Relaxed point defects in MgSnAsP (I212121)

Each is one defect in a periodic cell, named by the atoms that it adds and removes. Nearby atoms may have rearranged, and its site needn't be the most stable one. Unless it was free, the lattice is the bulk crystal's, which may come from another functional.

One interstitial Li atom (As12LiMg12P12Sn12, charge -1), relaxed in r2SCAN+rVV10:
49
Lattice="-2.967 -9.016 -5.8371 2.967 -9.016 5.8371 -11.8681 0 0" pbc="T T T"
P -13.259 -8.983 -5.815
Mg -2.956 -7.523 -4.486
Sn -11.795 -10.408 -4.378
Mg -8.945 -7.459 -4.379
Sn -6.174 -10.461 -4.349
As -13.358 -11.964 -2.997
As -4.511 -8.986 -2.943
As -1.51 -6.009 -2.9
As -7.484 -5.895 -2.884
As -7.552 -12.09 -2.755
As -10.274 -9.018 -2.797
Sn -11.93 -13.511 -1.458
Mg -2.903 -10.442 -1.488
Sn -5.978 -7.44 -1.457
Sn -11.85 -7.49 -1.404
Mg -2.993 -4.479 -1.42
Mg -9.051 -4.396 -1.394
Sn -5.927 -13.573 -1.31
Mg -8.936 -10.559 -1.191
Sn -11.441 -1.957 -1.209
P -4.279 -12.079 -0.154
P -4.579 -17.973 -0.016
P -7.461 -15.099 -0.039
P -1.505 -15.007 -0.015
P -1.444 -8.991 0.011
P -7.416 -8.906 -0.01
P -4.442 -6.037 0.027
P -7.463 -2.92 -0.024
P -10.486 -12.112 0.053
P -10.389 -6.059 0.061
P -1.757 -2.881 0.083
Mg -5.814 -10.512 1.082
Mg -0.011 -4.357 1.244
Sn -8.898 -13.569 1.368
Sn -2.947 -13.506 1.421
Sn -2.952 -7.568 1.441
Mg -6.047 -4.491 1.364
Mg 0.078 -10.453 1.476
Sn -8.957 -7.599 1.535
Li -3.006 -4.439 1.528
As -7.187 -12.084 2.487
As -4.53 -9.073 2.828
As -1.456 -11.981 2.902
As -7.434 -6.002 2.913
As -1.417 -5.999 2.895
As -10.185 -9.256 3.131
Sn -3.005 -10.506 4.381
Mg 0.076 -7.628 4.416
Mg -5.946 -7.543 4.369

One interstitial Li atom (As12LiMg12P12Sn12, charge -3), relaxed in r2SCAN+rVV10:
49
Lattice="-2.967 -9.016 -5.8371 2.967 -9.016 5.8371 -11.8681 0 0" pbc="T T T"
P -13.587 -9.094 -5.603
Mg -8.891 -7.44 -4.691
Sn -11.925 -10.554 -4.386
Sn -5.949 -10.539 -4.299
Mg -3.103 -7.379 -4.338
As -10.175 -9.087 -3.137
As -7.512 -5.911 -3.063
As -1.596 -12.206 -3.048
As -4.496 -8.928 -2.825
As -1.471 -6.007 -2.787
As -7.214 -12.211 -2.724
Sn -11.611 -7.577 -1.555
Mg -2.853 -10.505 -1.493
Mg -8.882 -4.41 -1.473
Sn -11.882 -13.496 -1.424
Mg -8.824 -10.6 -1.415
Sn -6.069 -7.36 -1.426
Sn -5.367 -13.816 -1.206
Mg -3.017 -4.552 -1.197
P -1.054 -9.224 -0.344
P -10.241 -6.034 -0.092
P -7.511 -14.89 -0.04
P -1.565 -14.915 -0.019
P -10.411 -12.017 0.018
P -7.439 -8.948 0.001
P -7.444 -2.939 0.001
P -4.312 -11.749 0.131
P -4.634 -5.981 0.089
P -1.486 -2.959 0.063
Sn -3.225 -8.188 0.814
Mg -0.121 -4.787 1.255
Sn -8.947 -13.503 1.448
Sn -2.917 -13.333 1.463
Mg 0.063 -10.469 1.454
Mg -5.837 -10.287 1.494
Sn -8.86 -7.478 1.461
Mg -5.968 -4.323 1.454
As -1.753 -6.434 2.351
Li -4.302 -6.226 2.843
As -7.426 -11.903 2.877
As -1.387 -11.953 3.047
As 1.423 -8.873 2.999
As -7.306 -6.017 3.011
As -4.619 -8.86 3.271
Mg -0.232 -7.283 4.305
Sn -8.975 -10.488 4.434
Sn -2.998 -10.417 4.465
Mg -6.139 -7.56 4.841
P -1.371 -9.045 5.815

One interstitial Li atom (As12LiMg12P12Sn12, charge -2, atomic moments summing to 0.5 μB), relaxed in r2SCAN+rVV10:
49
Lattice="-2.967 -9.016 -5.8371 2.967 -9.016 5.8371 -11.8681 0 0" pbc="T T T"
P -13.311 -9.047 -5.808
Mg -2.955 -7.525 -4.473
Sn -11.787 -10.422 -4.374
Sn -6.264 -10.327 -4.369
Mg -8.93 -7.492 -4.346
As -13.352 -11.982 -2.997
As -4.503 -8.973 -2.935
As -1.55 -6.004 -2.853
As -7.457 -5.892 -2.891
As -7.534 -12.014 -2.808
As -10.268 -9.05 -2.773
Sn -11.918 -13.522 -1.456
Mg -2.909 -10.464 -1.484
Sn -11.847 -7.495 -1.408
Sn -5.949 -7.417 -1.44
Mg -9.051 -4.4 -1.423
Mg -3.004 -4.445 -1.372
Sn -5.997 -13.64 -1.286
Mg -8.914 -10.587 -1.187
Sn -11.417 -2.086 -1.125
P -4.263 -12.111 -0.165
P -7.466 -2.909 -0.06
P -1.492 -15.02 -0.022
P -1.443 -9 -0.004
P -7.394 -8.908 -0.022
P -10.369 -6.064 0.04
P -7.544 -15.216 0.069
P -10.481 -12.125 0.066
P -4.441 -6.01 0.07
P -1.799 -2.807 0.115
Mg -5.794 -10.538 1.059
Mg 0 -4.335 1.192
Sn -8.921 -13.609 1.39
Sn -2.922 -13.493 1.408
Sn -2.918 -7.554 1.446
Mg -6.048 -4.431 1.385
Mg 0.086 -10.443 1.48
Sn -8.951 -7.619 1.526
Li -2.982 -4.391 1.578
As -7.214 -12.081 2.472
As -4.543 -9.057 2.799
As -1.445 -11.972 2.917
As -7.422 -6.004 2.901
As -1.374 -5.987 2.852
As -10.149 -9.286 3.138
Mg 0.117 -7.6 4.322
Sn -3.01 -10.472 4.355
Mg -5.991 -7.585 4.388
P -1.627 -8.841 5.693

One interstitial Li atom (As32LiMg32P32Sn32, charge +1), relaxed in r2SCAN+rVV10:
129
Lattice="-11.8681 0 11.6742 11.8681 0 11.6742 0 12.0213 11.6742" pbc="T T T"
As -1.416 0.023 2.929
Sn -2.964 1.507 4.403
Sn 2.97 1.501 4.394
Mg 0.001 4.508 4.465
P -4.448 0.057 5.843
P 1.483 0.052 5.836
P -1.479 2.958 5.836
Sn -5.932 1.502 7.296
Sn 0.002 1.504 7.278
As -1.53 0.002 8.747
As 4.394 0.016 8.726
As 1.522 3.016 8.749
As -1.52 6.004 8.749
As -4.406 3.015 8.755
Sn -5.937 4.504 10.23
Sn 0.001 4.509 10.233
Sn 5.939 4.513 10.232
Mg -8.898 1.502 10.308
Mg -2.968 1.504 10.306
Mg 2.964 1.518 10.298
Mg 8.895 1.504 10.326
Mg -2.963 7.502 10.298
Mg 2.97 7.513 10.307
P -1.458 9.047 11.646
P -7.416 3.054 11.674
P -1.486 3.058 11.672
P 4.439 3.068 11.665
P -4.438 5.95 11.662
P 1.487 5.959 11.673
Mg -5.933 1.502 13.033
Mg -0.016 1.508 13.034
Mg 5.92 1.571 13.046
Mg 0.018 7.511 13.035
Sn -2.966 4.502 13.121
Sn 2.968 4.517 13.123
Sn -2.871 10.5 13.121
As -7.374 0.006 14.593
As -1.445 0.007 14.592
As 4.455 0.015 14.602
As -10.422 3.002 14.595
As -4.49 2.999 14.592
As 1.443 2.997 14.587
As 7.391 3.01 14.599
As -7.388 6.011 14.596
As -1.441 6.021 14.586
As 4.492 6.019 14.594
As -4.454 9.002 14.599
As 1.447 9.012 14.592
Sn -2.963 1.506 16.071
Sn 2.941 1.54 16.117
Mg -5.932 4.506 16.136
Mg 0 4.509 16.145
Mg 5.934 4.513 16.139
Sn -8.902 7.511 16.076
Sn -2.941 7.478 16.115
Sn 2.965 7.513 16.072
Sn 8.9 7.518 16.07
Mg 0.014 10.513 16.147
Mg 5.935 10.52 16.141
Mg -5.934 10.518 16.2
P 1.474 0.048 17.524
P -4.452 0.054 17.507
P -7.416 2.962 17.504
P -1.482 2.959 17.513
P 4.463 2.966 17.525
P -10.387 6.06 17.509
P -4.462 6.053 17.523
P 1.482 6.06 17.513
P 7.418 6.057 17.506
P -7.42 8.96 17.518
P -1.474 8.97 17.522
P 4.452 8.965 17.507
Sn -5.927 1.518 18.939
Mg -8.9 4.51 18.866
Mg -2.963 4.503 18.883
Mg 2.964 4.518 18.883
Mg 8.902 4.51 18.866
Sn 5.929 7.503 18.939
Mg -2.969 10.519 18.875
Mg 2.958 10.511 18.857
Sn -0.013 1.511 18.97
Sn -5.935 7.515 18.971
Sn 0.014 7.51 18.969
As -4.409 3.001 20.44
As 1.524 3.01 20.434
As -7.46 6.002 20.431
As -1.522 6.01 20.433
As 4.411 6.019 20.44
As -10.336 9.016 20.421
As -4.409 9.024 20.433
As 1.534 9.026 20.444
As 7.476 9.005 20.402
As -7.458 12.014 20.433
Sn 5.935 10.522 21.807
Sn 0.001 4.51 21.907
Sn -11.845 10.525 21.895
Sn -5.934 10.519 21.915
Sn -0.022 10.515 21.896
Mg -2.968 7.515 21.982
Mg 2.976 7.517 22
P -7.42 9.064 23.348
P -1.49 9.069 23.35
P -4.448 11.975 23.348
P 1.46 11.993 23.32
P -1.484 3.059 23.352
P -4.451 5.964 23.35
P 1.486 5.962 23.351
P 4.472 9.106 23.375
P 7.398 11.939 23.375
P -10.377 11.97 23.35
Mg 0.016 1.514 24.698
Mg 5.949 7.448 24.714
Mg -5.934 7.518 24.709
Mg -0.015 7.505 24.698
Sn -2.961 4.518 24.79
Sn 2.963 4.502 24.788
Sn -8.896 10.518 24.795
Sn -2.971 10.523 24.795
Sn 2.872 10.541 24.796
Li 5.936 10.52 24.822
As -1.444 6.017 26.271
As -4.492 9.013 26.268
As 1.416 8.995 26.278
Mg -0.013 10.527 27.822
P -1.482 8.967 29.185
Mg -2.957 10.531 30.531
Mg 2.971 10.521 30.548
Sn 0 7.514 30.626
As -1.532 12.015 32.119

One interstitial Zn atom (As12Mg12P12Sn12Zn, charge -2), relaxed in r2SCAN+rVV10:
49
Lattice="-2.967 -9.016 -5.8371 2.967 -9.016 5.8371 -11.8681 0 0" pbc="T T T"
Mg -2.862 -7.503 -4.617
Sn -11.829 -10.45 -4.511
Mg -8.853 -7.466 -4.538
Sn -6.034 -10.54 -4.379
As -13.383 -12.103 -3.158
As -4.389 -9.007 -3.074
As -10.191 -9.086 -3.026
As -7.419 -5.975 -2.951
As -1.543 -6.103 -2.864
As -7.433 -12.108 -2.778
Mg -2.99 -10.641 -1.603
Sn -11.767 -7.641 -1.555
Sn -11.903 -13.51 -1.513
Sn -5.947 -7.581 -1.482
Mg -8.949 -4.448 -1.466
Mg -3.097 -4.679 -1.371
Mg -8.97 -10.598 -1.312
Sn -5.69 -13.345 -1.078
P -1.278 -9.349 -0.361
P -10.377 -6.085 -0.123
P -7.401 -2.951 -0.081
P -1.508 -14.944 -0.039
P -10.434 -12.142 0.024
P -7.449 -9.03 -0.033
P -4.509 -6.184 0.049
P -7.368 -14.805 0.127
P -1.786 -3.282 0.197
P -4.306 -11.721 0.285
Sn -2.616 -7.752 1.146
Mg -6.006 -4.506 1.343
Mg 0.072 -10.526 1.379
Sn -8.911 -7.521 1.36
Mg -0.062 -4.753 1.377
Sn -2.89 -13.433 1.472
Sn -8.952 -13.503 1.563
Mg -6.029 -10.402 1.582
Zn -3.107 -4.725 1.604
As -4.348 -8.896 2.827
As -10.389 -8.965 2.872
As -7.394 -6.024 2.891
As -1.349 -11.999 2.973
As -7.551 -11.894 3.039
As -1.641 -6.061 3.029
Sn -2.97 -10.48 4.332
Mg 0.015 -7.5 4.405
Mg -5.641 -7.294 4.382
Sn -9.033 -10.373 4.709
P -7.126 -8.852 5.694
P -1.466 -9.054 5.782

One interstitial Zn atom (As12Mg12P12Sn12Zn, charge -4), loosely relaxed in r2SCAN+rVV10:
49
Lattice="-2.967 -9.016 -5.8371 2.967 -9.016 5.8371 -11.8681 0 0" pbc="T T T"
Sn -11.814 -10.455 -4.433
Mg -2.928 -7.51 -4.44
Mg -8.99 -7.54 -4.269
Sn -6.816 -10.195 -4.092
As -13.42 -12.045 -3.131
As -4.597 -8.987 -3.037
As -7.365 -5.908 -2.995
As -10.304 -9.166 -2.752
As -1.651 -5.895 -2.714
As -7.352 -12.83 -2.176
Mg -3.001 -10.489 -1.604
Sn -11.908 -13.5 -1.531
Sn -11.873 -7.498 -1.467
Sn -5.899 -7.418 -1.467
Mg -8.841 -4.384 -1.533
Mg -8.658 -10.741 -1.419
Mg -3.086 -4.365 -1.13
Sn -5.652 -14.429 -0.836
P -4.272 -12.159 -0.228
P -10.262 -6.052 -0.166
P -1.508 -9.027 -0.119
P -7.397 -8.933 -0.106
P -1.429 -14.99 -0.049
P -10.445 -12.041 -0.048
P -7.319 -2.923 0.004
P -10.382 -0.063 -0.035
P -4.524 -6.026 0.09
P -7.846 -15.377 0.411
P -2.129 -2.595 0.368
Mg 0.005 -4.241 0.769
Mg -5.78 -10.573 0.996
Sn -2.91 -7.517 1.344
Sn -2.842 -13.413 1.364
Mg 0.03 -10.444 1.357
Sn -8.938 -7.6 1.414
Sn -9.021 -13.53 1.458
Mg -5.823 -4.402 1.555
Zn -2.457 -3.882 2.283
As -1.13 -5.988 2.4
As -7.232 -11.996 2.541
As -4.552 -9.024 2.751
As -7.428 -6.008 2.826
As -1.382 -11.94 2.946
As -10.283 -9.185 3.034
Sn -2.99 -10.393 4.331
Mg 0.049 -7.434 4.276
Mg -6.004 -7.542 4.386
Sn -8.719 -10.943 4.55
P -1.71 -8.659 5.574

One interstitial Zn atom (As12Mg12P12Sn12Zn, charge -3, atomic moments summing to 0.5 μB), loosely relaxed in r2SCAN+rVV10:
49
Lattice="-2.967 -9.016 -5.8371 2.967 -9.016 5.8371 -11.8681 0 0" pbc="T T T"
Sn -11.796 -10.457 -4.411
Mg -2.944 -7.542 -4.419
Mg -8.961 -7.526 -4.295
Sn -6.837 -10.11 -4.189
As -13.399 -12.03 -3.078
As -4.6 -9.021 -3.029
As -7.387 -5.937 -2.937
As -10.282 -9.137 -2.767
As -1.631 -5.936 -2.738
As -7.282 -12.609 -2.349
Mg -3.021 -10.511 -1.562
Sn -11.907 -13.52 -1.499
Sn -5.884 -7.444 -1.451
Mg -8.876 -4.429 -1.454
Mg -8.721 -10.703 -1.373
Sn -11.875 -7.531 -1.449
Mg -3.081 -4.377 -1.187
Sn -11.617 -1.964 -1.2
Sn -5.769 -14.28 -0.975
P -4.293 -12.236 -0.191
P -1.512 -9.039 -0.078
P -7.395 -8.944 -0.091
P -10.317 -6.096 -0.072
P -1.427 -15.012 -0.02
P -10.443 -12.061 -0.03
P -7.33 -2.913 -0.003
P -10.356 -0.051 -0.002
P -4.502 -6.02 0.083
P -2.14 -2.507 0.219
P -7.774 -15.344 0.318
Mg 0.053 -4.224 0.835
Mg -5.835 -10.63 0.99
Sn -2.862 -13.477 1.41
Mg 0.043 -10.457 1.385
Sn -8.916 -7.632 1.449
Sn -2.931 -7.525 1.364
Sn -9.012 -13.546 1.461
Mg -5.852 -4.407 1.525
Zn -2.369 -3.743 2.134
As -7.23 -12.056 2.578
As -1.237 -5.956 2.57
As -4.58 -9.061 2.706
As -7.425 -6.008 2.846
As -1.411 -11.949 2.932
As -10.221 -9.249 3.055
Sn -3.009 -10.385 4.307
Mg 0.15 -7.493 4.272
Mg -6.001 -7.587 4.354
P -1.751 -8.566 5.472

One interstitial Zn atom (As12Mg12P12Sn12Zn, charge -1, atomic moments summing to 0.5 μB), relaxed in r2SCAN+rVV10:
49
Lattice="-2.967 -9.016 -5.8371 2.967 -9.016 5.8371 -11.8681 0 0" pbc="T T T"
Mg -2.882 -7.515 -4.599
Sn -11.82 -10.467 -4.465
Mg -8.865 -7.492 -4.482
Sn -5.998 -10.502 -4.398
As -13.364 -12.058 -3.063
As -4.363 -9.02 -3.052
As -10.252 -9.057 -2.955
As -1.541 -6.07 -2.91
As -7.402 -6.005 -2.93
As -7.439 -12.077 -2.823
Sn -11.881 -13.532 -1.501
Mg -2.955 -10.581 -1.523
Sn -11.809 -7.559 -1.512
Sn -5.912 -7.595 -1.471
Mg -8.91 -4.459 -1.459
Mg -3.042 -4.61 -1.415
Mg -8.956 -10.576 -1.313
Sn -5.793 -13.427 -1.178
P -1.365 -9.161 -0.209
P -10.361 -6.051 -0.102
P -1.495 -14.97 -0.047
P -10.422 -12.131 0.007
P -7.441 -9.021 -0.035
P -4.443 -6.129 0.027
P -7.395 -2.967 -0.04
P -7.389 -14.884 0.11
P -1.7 -3.184 0.121
P -4.335 -11.855 0.175
Sn -2.831 -7.735 1.299
Mg 0.058 -10.519 1.357
Sn -8.912 -7.529 1.357
Mg 0.002 -4.64 1.36
Mg -5.982 -4.525 1.356
Sn -8.932 -13.497 1.527
Sn -2.906 -13.489 1.454
Mg -6.014 -10.474 1.475
Zn -3.033 -4.629 1.514
As -1.383 -12 2.929
As -10.38 -8.992 2.866
As -4.456 -8.989 2.9
As -1.551 -6.075 2.95
As -7.392 -6.038 2.881
As -7.491 -11.932 2.994
Sn -2.963 -10.519 4.366
Mg 0.034 -7.536 4.416
Mg -5.752 -7.352 4.422
Sn -8.973 -10.407 4.613
P -7.182 -8.916 5.75
P -1.489 -9.045 5.789

One interstitial Zn atom (As32Mg32P32Sn32Zn, charge +2), relaxed in r2SCAN+rVV10:
129
Lattice="-11.8681 0 11.6742 11.8681 0 11.6742 0 12.0213 11.6742" pbc="T T T"
As -1.38 0.038 2.932
Sn -2.959 1.504 4.395
Sn 2.98 1.498 4.388
Mg 0.002 4.509 4.453
P -4.458 0.055 5.815
P 1.488 0.059 5.832
P -1.476 2.956 5.822
Sn -5.924 1.495 7.294
Sn 0 1.505 7.268
As -1.546 0.009 8.724
As 4.383 0.042 8.693
As -4.398 3.013 8.741
As 1.518 3.019 8.731
As -1.513 6.001 8.73
Sn -5.933 4.491 10.221
Sn 0.002 4.51 10.22
Mg -8.89 1.5 10.3
Mg -2.969 1.507 10.301
Mg 2.956 1.53 10.284
Mg -2.952 7.491 10.281
Mg 2.972 7.511 10.303
Mg 8.89 1.514 10.359
P 1.411 0.003 11.605
P 4.434 3.072 11.642
P -4.43 5.946 11.637
P -1.407 9.016 11.605
P -7.414 3.053 11.668
P -1.486 3.067 11.661
P 1.49 5.952 11.663
Mg -5.931 1.501 13.023
Mg -0.04 1.52 13.037
Mg 5.901 1.597 13.031
Mg -5.897 7.423 13.024
Mg 0.044 7.5 13.037
Sn -2.971 4.5 13.108
Sn 2.975 4.519 13.111
Sn -2.759 10.462 13.117
As -7.368 0.006 14.583
As -1.454 0.007 14.589
As 4.406 0.021 14.555
As -10.411 3.003 14.596
As -4.493 3.003 14.581
As 1.456 2.99 14.58
As 7.393 2.996 14.587
As -7.389 6.025 14.583
As -1.454 6.029 14.579
As 4.496 6.016 14.584
As -4.403 8.997 14.552
As 1.458 9.013 14.589
Sn -2.97 1.512 16.065
Mg -5.935 4.51 16.116
Mg 0.002 4.51 16.137
Mg 5.939 4.511 16.121
Sn -8.905 7.515 16.068
Sn 2.974 7.509 16.066
Sn 8.893 7.524 16.063
Mg 5.936 10.521 16.131
Sn 2.924 1.569 16.171
Sn -2.921 7.45 16.171
Mg -5.932 10.519 16.173
Mg 0.032 10.507 16.15
P 1.464 0.043 17.541
P -4.449 0.052 17.498
P -7.417 2.973 17.49
P -1.485 2.964 17.506
P 4.476 2.981 17.538
P -4.473 6.037 17.537
P 7.422 6.049 17.492
P -10.387 6.062 17.495
P 1.487 6.056 17.506
P -7.407 8.963 17.49
P -1.461 8.976 17.539
P 4.452 8.969 17.498
Mg 2.951 10.506 18.844
Sn -5.92 1.531 18.911
Mg -8.903 4.513 18.852
Mg -2.959 4.49 18.899
Mg 2.962 4.53 18.898
Mg 8.907 4.506 18.852
Sn 5.925 7.492 18.912
Mg -2.986 10.522 18.862
Sn -0.031 1.515 18.98
Sn -5.941 7.522 18.969
Sn 0.035 7.505 18.979
As 1.521 3.007 20.436
As -7.466 6.004 20.418
As -1.518 6.014 20.435
As -10.318 9.009 20.4
As -4.414 9.028 20.427
As 7.488 8.981 20.368
As -7.451 12.01 20.426
As -4.414 2.987 20.456
As 4.418 6.034 20.454
As 1.551 9.031 20.465
Sn 5.936 10.523 21.717
Sn -5.932 4.527 21.898
Sn 0.002 4.51 21.909
Sn -11.812 10.526 21.875
Sn -5.933 10.519 21.915
Sn -0.053 10.515 21.875
Mg -2.975 7.519 21.975
Mg 2.981 7.507 22.031
P -4.451 5.966 23.344
P -7.417 9.061 23.34
P -1.5 9.07 23.345
P -10.365 11.97 23.344
P -4.448 11.979 23.339
P -1.482 3.062 23.363
P 1.485 5.958 23.361
P 4.498 9.194 23.416
P 7.372 11.849 23.418
Mg 0.04 1.525 24.685
Mg -5.934 7.518 24.7
Mg -0.036 7.495 24.685
Sn -2.968 4.524 24.788
Sn 2.972 4.496 24.786
Sn -8.884 10.516 24.787
Sn -2.98 10.525 24.787
Sn 2.763 10.58 24.792
Zn 5.935 10.518 24.861
As -1.453 6.018 26.272
As -4.496 9.015 26.258
As 1.385 8.982 26.28
Mg -0.028 10.535 27.824
P -1.484 8.962 29.181
Mg -2.947 10.537 30.518
Mg 2.989 10.517 30.536
Sn 0.005 7.514 30.615
As -1.547 12.011 32.141

One interstitial Zn atom (As32Mg32P32Sn32Zn), relaxed in r2SCAN+rVV10:
129
Lattice="-11.8681 0 11.6742 11.8681 0 11.6742 0 12.0213 11.6742" pbc="T T T"
As -1.405 0.044 2.918
Sn -2.941 1.522 4.399
Mg 0.015 4.53 4.479
P -4.419 0.037 5.811
P 1.492 0.061 5.833
P -1.463 2.973 5.842
Sn -5.9 1.495 7.257
Sn 0.015 1.516 7.282
As -7.433 0.011 8.748
As -4.407 2.993 8.734
As -1.498 5.995 8.727
As -1.498 0.003 8.759
As 4.408 0.004 8.755
As 1.543 3.02 8.755
Sn -5.914 4.486 10.249
Sn 0.013 4.512 10.231
Mg -8.869 1.527 10.295
Mg -2.966 1.497 10.28
Mg 2.976 1.513 10.311
Mg 8.932 1.53 10.29
Sn 5.937 4.516 10.252
Mg 2.963 7.543 10.331
P 7.402 0.015 11.645
P -1.447 3.01 11.648
P -7.43 3.053 11.699
P 4.45 3.06 11.687
P -4.376 6.035 11.693
P 1.487 5.963 11.684
P -1.541 9.009 11.71
Mg -5.938 1.506 13.038
Mg 0.021 1.495 13.052
Mg 5.935 1.53 13.05
Sn -2.947 4.42 13.104
Sn -8.883 4.518 13.126
Sn 2.973 4.514 13.127
Zn -2.957 7.522 13.099
Mg 0.044 7.507 13.062
As -7.354 0.01 14.615
As -1.43 0.011 14.611
As 4.506 0.017 14.603
As -10.406 3.026 14.613
As -4.499 2.99 14.611
As 1.447 3.01 14.603
As 7.397 3.015 14.599
As -7.364 6.029 14.61
As -1.465 6.002 14.643
As 4.495 6.031 14.592
As 1.466 9.033 14.589
As -4.452 9.05 14.645
Sn -8.882 1.518 16.078
Sn -2.956 1.508 16.087
Sn 2.978 1.515 16.082
Mg 5.943 4.523 16.142
Sn -8.887 7.528 16.09
Sn 2.978 7.532 16.075
Sn 8.921 7.527 16.088
Mg 0.018 10.53 16.134
Mg -5.923 4.522 16.154
Mg 0.04 4.506 16.18
Sn -2.958 7.525 16.237
Mg -5.957 10.543 16.184
Mg 5.96 10.526 16.156
P -4.436 0.056 17.53
P 1.497 0.068 17.524
P -7.398 2.968 17.522
P -1.481 2.992 17.499
P 4.471 2.961 17.512
P -10.368 6.073 17.522
P 1.499 6.08 17.519
P 7.425 6.072 17.514
P -7.41 8.976 17.538
P 4.466 8.979 17.513
P -4.474 6.049 17.588
P -1.432 9.005 17.574
Sn 0.009 1.543 18.944
Mg -8.883 4.523 18.877
Mg -2.945 4.509 18.907
Mg 2.993 4.525 18.869
Mg 8.899 4.503 18.866
Mg -2.961 10.539 18.895
Mg 2.975 10.529 18.864
Sn -5.923 1.509 18.967
Sn -11.834 7.538 18.97
Sn -5.949 7.53 19.007
Sn 0.042 7.524 18.995
Sn 5.931 7.512 18.959
As -1.48 0.043 20.424
As -4.409 3.022 20.443
As 1.546 3.033 20.424
As -1.5 6.021 20.448
As 4.422 6.007 20.441
As -4.398 9.033 20.448
As 7.449 9.059 20.401
As -7.472 6.018 20.469
As -10.333 9.047 20.455
As 1.563 9.037 20.457
Sn 0.026 4.518 21.918
Mg 8.913 7.531 21.878
Sn -5.92 10.54 21.917
Sn 0.021 10.532 21.921
Sn 5.937 10.535 21.908
Mg -2.952 7.525 21.994
Mg 2.996 7.513 21.993
Sn -11.85 10.572 21.952
P -1.461 3.066 23.356
P -4.433 5.967 23.357
P 1.503 5.974 23.362
P -7.394 9.081 23.359
P -1.469 9.081 23.359
P 4.464 9.082 23.36
P -10.316 12.016 23.367
P -4.435 11.99 23.358
P 1.504 11.985 23.362
Mg 0.051 1.53 24.704
Mg -5.914 7.524 24.715
Mg 0.017 7.528 24.716
Mg 5.912 7.54 24.735
Sn -2.944 4.52 24.8
Sn -8.874 10.545 24.791
Sn -2.955 10.533 24.802
Sn 2.98 10.532 24.805
Sn 8.901 10.627 24.78
As -1.427 6.032 26.275
As -4.471 9.019 26.276
As 1.46 9.023 26.279
Mg 0.02 10.53 27.834
P -1.464 8.982 29.204
Mg 2.968 10.531 30.568
Mg -2.928 10.556 30.563

One interstitial Zn atom (As32Mg32P32Sn32Zn, charge +1, atomic moments summing to 0.5 μB), relaxed in r2SCAN+rVV10:
129
Lattice="-11.8681 0 11.6742 11.8681 0 11.6742 0 12.0213 11.6742" pbc="T T T"
As -1.393 0.029 2.929
Sn -2.964 1.5 4.395
Sn 2.969 1.506 4.382
Mg 0.001 4.511 4.452
P -4.456 0.052 5.823
P 1.483 0.057 5.824
P -1.481 2.961 5.822
Sn -0.001 1.507 7.266
As -1.541 0.001 8.722
As 4.377 0.042 8.682
As -4.412 3.012 8.735
As 1.521 3.018 8.735
As -1.521 6.006 8.734
Sn -5.93 4.506 10.22
Sn -0.001 4.512 10.22
Sn 5.93 4.515 10.224
Mg -8.899 1.507 10.293
Mg -2.977 1.501 10.285
Mg 2.961 1.527 10.29
Mg 8.892 1.516 10.324
Mg -2.963 7.5 10.286
Mg 2.977 7.52 10.285
P 1.429 0.002 11.63
P -1.502 3.061 11.641
P 1.502 5.961 11.642
P -1.431 9.022 11.629
P -7.417 3.06 11.661
P 4.439 3.064 11.663
P -4.438 5.958 11.657
Mg -5.933 1.507 13.02
Mg -0.04 1.534 13.028
Mg 5.925 1.558 13.023
Mg 0.039 7.489 13.028
Sn -2.956 4.506 13.112
Sn 2.955 4.517 13.115
Sn -2.815 10.474 13.122
As -7.375 0.01 14.58
As -1.447 0.012 14.583
As 4.455 0.006 14.581
As -10.419 3.009 14.582
As -4.49 3.006 14.577
As 1.393 3.044 14.579
As 7.388 2.993 14.582
As -7.386 6.034 14.576
As -1.393 5.978 14.577
As 4.49 6.017 14.581
As -4.456 9.015 14.575
As 1.447 9.011 14.582
Sn -2.964 1.515 16.059
Sn 2.892 1.577 16.108
Mg -5.926 4.524 16.116
Mg 5.926 4.501 16.122
Sn -2.894 7.445 16.105
Sn -8.903 7.522 16.066
Sn 2.962 7.509 16.06
Sn 8.899 7.519 16.058
Mg 5.933 10.523 16.126
Mg -0.001 4.512 16.178
Mg -5.934 10.519 16.154
Mg 0.018 10.501 16.152
P -4.455 0.061 17.49
P 1.455 0.066 17.534
P -7.416 2.979 17.477
P -1.491 2.955 17.521
P 4.448 2.979 17.522
P -4.449 6.042 17.52
P 7.416 6.047 17.481
P -10.386 6.063 17.495
P 1.49 6.068 17.521
P -7.412 8.966 17.498
P -1.456 8.957 17.531
P 4.453 8.964 17.491
Mg 2.951 10.505 18.835
Sn -5.926 1.538 18.909
Sn 5.924 1.504 18.947
Mg -8.9 4.514 18.854
Mg -2.964 4.501 18.889
Mg 2.963 4.522 18.89
Mg 8.9 4.509 18.854
Sn -5.924 7.515 18.948
Sn 5.925 7.49 18.911
Mg -2.973 10.509 18.851
Sn -0.033 1.5 18.981
Sn 0.032 7.524 18.98
As -4.417 2.998 20.44
As 1.511 3.01 20.428
As -7.456 6.008 20.411
As -1.513 6.014 20.427
As 4.417 6.027 20.44
As -10.326 9.021 20.397
As -4.409 9.025 20.423
As 7.487 8.989 20.358
As -7.459 12.017 20.422
As 1.551 9.041 20.461
Sn 5.932 10.528 21.707
Sn -0.001 4.512 21.904
Sn -11.835 10.519 21.882
Sn -5.934 10.521 21.902
Sn -0.034 10.525 21.883
Mg -2.97 7.515 21.969
Mg 2.974 7.509 21.997
P -4.452 5.962 23.339
P 1.483 5.964 23.349
P -7.418 9.066 23.338
P -1.495 9.073 23.337
P 4.46 9.167 23.345
P 7.405 11.882 23.349
P -10.374 11.97 23.337
P -4.45 11.976 23.338
P -1.484 3.059 23.351
Mg 0.026 1.518 24.684
Mg -5.936 7.516 24.697
Mg -0.026 7.505 24.685
Mg 5.942 7.467 24.686
Sn -2.967 4.516 24.782
Sn 2.968 4.51 24.779
Sn -8.895 10.518 24.785
Sn -2.973 10.527 24.785
Zn 5.933 10.52 24.814
Sn 2.812 10.573 24.798
As -1.449 6.017 26.26
As -4.494 9.014 26.255
As 1.392 8.994 26.278
Mg -0.019 10.543 27.827
P -1.484 8.967 29.175
Mg -2.951 10.542 30.51
Mg 2.973 10.533 30.524
Sn 0.002 7.516 30.614
As -1.553 12.005 32.138
